Relaxed crystal structures

VO(OH) (Pc), relaxed in r2SCAN+U:
{"group": "Pc", "cell": {"a": 3.023, "b": 4.453, "c": 5.721, "beta": 120.3}, "sites": [["V", "2a", 0, 0.2252, 0], ["O", "2a", 0.3096, 0.0087, 0.3365], ["O", "2a", 0.6451, 0.4913, 0.6463], ["H", "2a", 0.5102, 0.315, 0.5215]]}

BiVO3 (Cc), relaxed in r2SCAN+U:
{"group": "Cc", "cell": {"a": 9.583, "b": 5.637, "c": 5.652, "beta": 125.74}, "sites": [["Bi", "4a", 0, 0.2443, 0], ["V", "4a", 0.2192, 0.253, 0.6621], ["O", "4a", 0.1619, 0.0159, 0.8755], ["O", "4a", 0.2384, 0.4563, 0.3737], ["O", "4a", 0.4634, 0.183, 0.8749]]}

RbVO2 (Ima2), relaxed in r2SCAN+U:
{"group": "Ima2", "cell": {"a": 5.917, "b": 8.47, "c": 5.559}, "sites": [["Rb", "4b", 0.25, 0.3717, 0.05], ["V", "4b", 0.25, 0.8719, 0.0417], ["O", "4a", 0, 0, 0.9665], ["O", "4b", 0.25, 0.8235, 0.3775]]}

Co2V2O7 (Fdd2), relaxed in r2SCAN+U:
{"group": "Fdd2", "cell": {"a": 21.629, "b": 8.096, "c": 6.37}, "sites": [["Co", "16b", 0.1821, 0.3079, 0.75], ["V", "16b", 0.1943, 0.4044, 0.2354], ["O", "16b", 0.232, 0.5913, 0.2568], ["O", "16b", 0.1472, 0.4034, 0.0168], ["O", "16b", 0.1583, 0.3535, 0.4565], ["O", "8a", 0.25, 0.25, 0.1874]]}
